Relaxed surfaces of GaNiCu3 (Cm)

Miller indices refer to the conventional cell with roughly a = 8.1 Å, b = 3.6 Å, c = 5.7 Å, beta = 135.0°. A slab's termination, or an adsorbate's site, needn't be the most stable one. Unless it was free, the lattice is the bulk crystal's, which may come from another functional.

A (11-2) slab (18 Cu, 6 Ga and 6 Ni atoms), relaxed in r2SCAN with the first 10 atoms held:
30
Lattice="4.3298 0 0 2.1478 6.475 0 0 0 24.6201" pbc="T T F"
Ni 3.411 3.877 11.24
Cu 3.431 1.283 11.254
Cu 1.229 2.542 11.273
Ga 5.584 5.133 11.296
Cu 3.4 6.454 11.252
Cu 4.038 2.556 13.337
Cu 1.888 3.86 13.339
Ni 6.197 6.453 13.324
Ga 1.892 1.235 13.38
Cu 4.015 5.119 13.358
Ga 6.452 6.432 6.998
Cu 2.149 1.277 7.125
Cu 4.301 2.622 7.105
Cu 2.131 3.886 7.129
Ni 4.291 5.204 7.174
Ni 0.622 1.299 9.143
Ga 2.792 2.552 9.216
Cu 4.939 3.879 9.176
Cu 2.785 5.205 9.177
Cu 4.931 6.444 9.208
Cu 4.659 1.205 15.438
Ni 2.502 2.543 15.434
Ga 4.68 3.802 15.449
Cu 2.5 5.14 15.405
Cu 4.668 6.435 15.408
Ni 5.283 5.115 17.406
Cu 3.148 1.21 17.483
Cu 0.986 2.501 17.498
Cu 3.124 3.798 17.494
Ga 3.132 6.346 17.671

A (31-1) slab (18 Cu, 6 Ga and 6 Ni atoms), relaxed in r2SCAN with the first 10 atoms held:
30
Lattice="4.4669 0 0 2.0932 6.3124 0 0 0 24.5424" pbc="T T F"
Cu 2.185 1.269 11.216
Cu 4.422 2.532 11.237
Ni 2.177 3.798 11.245
Ga 6.526 6.292 11.24
Cu 4.37 5.046 11.254
Ni 3.054 0.099 13.318
Cu 0.781 1.348 13.327
Ga 2.936 2.593 13.312
Cu 5.156 3.883 13.289
Cu 2.926 5.146 13.31
Ga 0.644 1.058 7.015
Cu 2.834 2.375 7.078
Cu 5.067 3.631 7.089
Cu 5.004 6.141 7.113
Ni 2.82 4.892 7.216
Ni 3.682 1.185 9.167
Cu 1.405 2.434 9.181
Ga 3.568 3.672 9.177
Cu 5.771 4.975 9.155
Cu 3.553 6.251 9.182
Cu 1.562 0.191 15.348
Cu 3.8 1.435 15.383
Ni 1.55 2.699 15.395
Cu 3.745 3.942 15.389
Ga 5.915 5.193 15.369
Ni 4.533 5.32 17.345
Cu 4.557 2.779 17.422
Cu 0.166 0.209 17.466
Ga 2.346 1.467 17.536
Cu 2.312 4.016 17.452

A (001) slab (12 Cu, 4 Ga and 4 Ni atoms), relaxed in r2SCAN with the first 8 atoms held:
20
Lattice="3.6561 0 0 -1.8281 3.925 0 0 0 29.5669" pbc="T T F"
Cu 1.828 0.859 11.961
Cu 1.828 3.206 12.738
Ni 0 1.687 13.604
Ga 1.828 0.16 14.351
Cu 1.828 2.527 15.216
Cu 0 1.006 16.034
Cu 0 3.353 16.811
Ni 1.828 1.835 17.677
Cu 1.828 2.205 7.241
Cu 0 0.699 7.908
Cu 0 3.08 8.615
Ni 1.828 1.501 9.515
Ga 1.828 3.913 10.298
Cu 0 2.368 11.121
Ga 0 0.302 18.431
Cu 0 2.687 19.323
Cu 1.828 1.164 20.074
Cu 1.828 3.467 20.977
Ni 0 1.946 21.769
Ga 1.828 0.451 22.42

A (20-1) slab (12 Cu, 4 Ga and 4 Ni atoms), relaxed in r2SCAN with the first 8 atoms held:
20
Lattice="3.6561 0 0 -1.8281 4.0757 0 0 0 29.0098" pbc="T T F"
Cu 1.828 2.258 11.777
Ni 0 0.587 12.546
Cu 0 3.021 13.327
Cu 1.828 1.397 14.095
Ga 1.828 3.83 14.915
Cu 0 2.117 15.7
Ni 1.828 0.445 16.468
Cu 1.828 2.88 17.249
Ga 1.828 4.075 7.211
Cu 0 2.428 7.78
Ni 1.828 0.761 8.524
Cu 1.828 3.121 9.447
Cu 0 1.517 10.133
Ga 0 3.982 10.97
Cu 0 1.262 18.021
Ga 0 3.709 18.846
Cu 1.828 2.02 19.618
Ni 0 0.312 20.398
Cu 0 2.726 21.187
Cu 1.828 1.07 21.804
